Relaxed structures from a DFT study of the Σ11 (332)[1-10] symmetric tilt grain boundary in bcc Mo

They can include metastable forms and reference structures, such as a clean host or a free molecule. Learned potentials proposed many of the starting structures, and made any amorphous part.

One form of the boundary (Mo38), relaxed in r2SCAN:
{"group": "Pbam", "cell": {"a": 5.225, "b": 25.969, "c": 4.456}, "sites": [["Mo", "2a", 0, 0, 0], ["Mo", "4g", 0.0463, 0.448, 0], ["Mo", "4g", 0.0925, 0.1042, 0], ["Mo", "4g", 0.1388, 0.3446, 0], ["Mo", "4g", 0.19, 0.2131, 0], ["Mo", "4h", 0.0399, 0.7249, 0.5], ["Mo", "4h", 0.0879, 0.8219, 0.5], ["Mo", "4h", 0.1377, 0.6288, 0.5], ["Mo", "4h", 0.1812, 0.9231, 0.5], ["Mo", "4h", 0.2271, 0.5259, 0.5]]}

One form of the boundary (Mo76), relaxed in r2SCAN:
76
Lattice="8.9117 0 0 0 5.225 0 0 0 25.9591" pbc="T T T"
Mo 0 1.186 0.043
Mo 4.456 1.187 0.037
Mo 2.228 4.987 0.706
Mo 6.684 4.987 0.706
Mo 0 3.554 1.399
Mo 4.456 3.559 1.397
Mo 2.228 2.139 2.036
Mo 6.684 2.139 2.036
Mo 0 0.706 2.749
Mo 4.456 0.702 2.729
Mo 2.219 4.518 3.367
Mo 6.693 4.518 3.367
Mo 0 3.045 4.14
Mo 4.456 3.081 4.109
Mo 2.238 1.625 4.59
Mo 6.673 1.625 4.59
Mo 4.456 0.231 5.636
Mo 2.228 4.067 5.858
Mo 6.684 4.067 5.858
Mo 0 0.231 6.08
Mo 2.218 1.625 7.127
Mo 6.694 1.625 7.127
Mo 4.456 3.045 7.576
Mo 0 3.081 7.608
Mo 2.237 4.518 8.349
Mo 6.674 4.518 8.349
Mo 0 0.702 8.987
Mo 4.456 0.706 8.967
Mo 2.228 2.139 9.681
Mo 6.684 2.139 9.681
Mo 0 3.559 10.32
Mo 4.456 3.554 10.318
Mo 2.228 4.987 11.01
Mo 6.684 4.987 11.01
Mo 0 1.187 11.68
Mo 4.456 1.186 11.673
Mo 2.228 2.612 12.348
Mo 6.684 2.612 12.348
Mo 0 4.039 13.023
Mo 4.456 4.038 13.016
Mo 2.228 0.238 13.686
Mo 6.684 0.238 13.686
Mo 0 1.671 14.378
Mo 4.456 1.666 14.377
Mo 2.228 3.086 15.015
Mo 6.684 3.086 15.015
Mo 0 4.519 15.729
Mo 4.456 4.523 15.709
Mo 2.219 0.707 16.347
Mo 6.693 0.707 16.347
Mo 4.456 2.144 17.088
Mo 0 2.18 17.12
Mo 2.238 3.6 17.569
Mo 6.673 3.6 17.569
Mo 4.456 4.994 18.616
Mo 2.228 1.158 18.838
Mo 6.684 1.158 18.838
Mo 0 4.994 19.06
Mo 2.218 3.6 20.106
Mo 6.694 3.6 20.106
Mo 0 2.144 20.587
Mo 4.456 2.18 20.556
Mo 2.237 0.707 21.329
Mo 6.674 0.707 21.329
Mo 4.456 4.519 21.947
Mo 0 4.523 21.967
Mo 2.228 3.086 22.66
Mo 6.684 3.086 22.66
Mo 0 1.666 23.299
Mo 4.456 1.671 23.297
Mo 2.228 0.238 23.99
Mo 6.684 0.238 23.99
Mo 0 4.038 24.659
Mo 4.456 4.039 24.653
Mo 2.228 2.612 25.328
Mo 6.684 2.612 25.328

The boundary's supercell (Mo152), relaxed in r2SCAN:
152
Lattice="8.9117 5.225 0 -8.9117 5.225 0 0 0 25.9668" pbc="T T T"
Mo 0.01 2.496 0.656
Mo -4.446 7.721 0.656
Mo 0.009 7.721 0.656
Mo 4.465 7.721 0.656
Mo -6.675 6.293 1.329
Mo -2.219 6.294 1.329
Mo 2.237 6.293 1.329
Mo 6.693 6.293 1.329
Mo -4.447 4.871 1.984
Mo 0.009 4.871 1.984
Mo 4.465 4.871 1.984
Mo 0.009 10.096 1.983
Mo -2.219 3.445 2.687
Mo 2.237 3.445 2.687
Mo -2.219 8.67 2.687
Mo 2.237 8.67 2.686
Mo 0.009 2.034 3.323
Mo -4.447 7.259 3.323
Mo 0.009 7.259 3.323
Mo 4.464 7.259 3.323
Mo -6.675 5.816 4.023
Mo -2.219 5.816 4.023
Mo 2.237 5.816 4.023
Mo 6.693 5.816 4.023
Mo -4.446 4.388 4.605
Mo 0.01 4.388 4.606
Mo 4.466 4.388 4.606
Mo 0.01 9.613 4.605
Mo -2.222 2.931 5.509
Mo 2.234 2.931 5.509
Mo -2.222 8.156 5.509
Mo 2.234 8.156 5.51
Mo 0.006 1.523 5.823
Mo -4.45 6.748 5.823
Mo 0.006 6.748 5.823
Mo 4.462 6.748 5.823
Mo -4.462 4.134 7.124
Mo -0.006 4.135 7.124
Mo 4.45 4.135 7.124
Mo -0.007 9.359 7.124
Mo -6.69 5.541 7.436
Mo -2.234 5.542 7.437
Mo 2.222 5.542 7.437
Mo 6.678 5.542 7.437
Mo -0.01 1.774 8.342
Mo -4.466 6.999 8.342
Mo -0.01 6.999 8.342
Mo 4.446 6.999 8.343
Mo -2.237 3.202 8.924
Mo 2.219 3.202 8.925
Mo -2.237 8.427 8.925
Mo 2.219 8.427 8.924
Mo -4.465 4.646 9.624
Mo -0.009 4.646 9.624
Mo 4.447 4.646 9.624
Mo -0.009 9.871 9.624
Mo -6.693 6.056 10.261
Mo -2.237 6.057 10.261
Mo 2.218 6.057 10.261
Mo 6.674 6.057 10.261
Mo -0.009 2.258 10.964
Mo -4.465 7.483 10.964
Mo -0.009 7.483 10.964
Mo 4.447 7.483 10.964
Mo -2.237 3.68 11.618
Mo 2.219 3.68 11.618
Mo -2.237 8.905 11.618
Mo 2.219 8.905 11.618
Mo -4.465 5.108 12.291
Mo -0.01 5.108 12.291
Mo 4.446 5.108 12.291
Mo -0.01 10.333 12.291
Mo 2.218 1.306 12.965
Mo -2.237 6.531 12.965
Mo 2.218 6.531 12.966
Mo 6.674 6.531 12.965
Mo -4.465 2.729 13.64
Mo -0.009 2.729 13.64
Mo 4.446 2.728 13.64
Mo -0.01 7.953 13.64
Mo -6.693 4.156 14.313
Mo -2.237 4.156 14.313
Mo 2.219 4.156 14.313
Mo 6.675 4.156 14.313
Mo -0.009 0.354 14.967
Mo -4.465 5.579 14.967
Mo -0.009 5.579 14.967
Mo 4.447 5.579 14.967
Mo -2.237 1.78 15.67
Mo 2.219 1.78 15.67
Mo -2.237 7.005 15.67
Mo 2.219 7.005 15.67
Mo -4.464 3.191 16.306
Mo -0.009 3.191 16.306
Mo 4.447 3.191 16.307
Mo -0.009 8.416 16.306
Mo -6.693 4.634 17.006
Mo -2.237 4.634 17.006
Mo 2.219 4.634 17.006
Mo 6.675 4.634 17.006
Mo -0.01 0.837 17.589
Mo -4.466 6.062 17.589
Mo -0.01 6.062 17.589
Mo 4.446 6.062 17.589
Mo -2.234 2.294 18.493
Mo 2.222 2.293 18.493
Mo -2.234 7.519 18.493
Mo 2.222 7.519 18.493
Mo -4.462 3.702 18.806
Mo -0.006 3.702 18.806
Mo 4.45 3.702 18.806
Mo -0.006 8.927 18.806
Mo 0.007 1.091 20.107
Mo -4.45 6.315 20.108
Mo 0.006 6.315 20.108
Mo 4.462 6.315 20.107
Mo -6.678 4.908 20.42
Mo -2.222 4.908 20.42
Mo 2.234 4.908 20.421
Mo 6.69 4.909 20.419
Mo -4.446 3.451 21.326
Mo 0.01 3.451 21.326
Mo 4.466 3.451 21.326
Mo 0.01 8.676 21.326
Mo -2.219 2.023 21.908
Mo 2.237 2.023 21.908
Mo -2.219 7.248 21.908
Mo 2.237 7.248 21.908
Mo 0.009 0.579 22.608
Mo -4.447 5.804 22.608
Mo 0.009 5.804 22.608
Mo 4.465 5.804 22.608
Mo -6.674 4.393 23.244
Mo -2.218 4.393 23.244
Mo 2.237 4.393 23.244
Mo 6.693 4.393 23.244
Mo -4.447 2.967 23.947
Mo 0.009 2.967 23.947
Mo 4.465 2.967 23.947
Mo 0.009 8.192 23.947
Mo -2.219 1.545 24.601
Mo 2.237 1.545 24.601
Mo -2.219 6.77 24.601
Mo 2.237 6.77 24.601
Mo 0.01 0.117 25.274
Mo -4.446 5.342 25.274
Mo 0.01 5.342 25.274
Mo 4.465 5.342 25.274
Mo -6.674 3.919 25.949
Mo -2.218 3.919 25.949
Mo 2.237 3.919 25.949
Mo -2.218 9.144 25.949

The cleaved cell (Mo38), relaxed in r2SCAN:
38
Lattice="4.4559 0 0 0 5.225 0 0 0 38.9668" pbc="T T F"
Mo 4.454 4.179 7.213
Mo 2.226 0.302 7.766
Mo 4.454 1.79 8.349
Mo 2.226 3.138 8.902
Mo 4.454 4.609 9.635
Mo 2.226 0.767 10.292
Mo 4.454 2.234 10.975
Mo 2.226 3.643 11.648
Mo 4.454 5.075 12.354
Mo 2.226 1.282 13.004
Mo 4.454 2.712 13.675
Mo 2.226 4.131 14.358
Mo 4.454 0.331 14.988
Mo 2.226 1.76 15.696
Mo 4.454 3.169 16.336
Mo 2.226 4.621 17.023
Mo 4.454 0.821 17.623
Mo 2.226 2.281 18.522
Mo 4.454 3.699 18.836
Mo 4.454 1.111 20.133
Mo 2.226 4.928 20.426
Mo 4.454 3.476 21.354
Mo 2.226 2.053 21.942
Mo 4.454 0.603 22.631
Mo 2.226 4.423 23.271
Mo 4.454 2.995 23.98
Mo 2.226 1.573 24.607
Mo 4.454 0.155 25.292
Mo 2.226 3.952 25.962
Mo 4.454 2.521 26.612
Mo 2.226 1.091 27.319
Mo 4.454 4.909 27.992
Mo 2.226 3.444 28.673
Mo 4.454 2.062 29.332
Mo 2.226 0.591 30.064
Mo 4.454 4.471 30.618
Mo 2.226 2.982 31.199
Mo 4.454 1.635 31.753
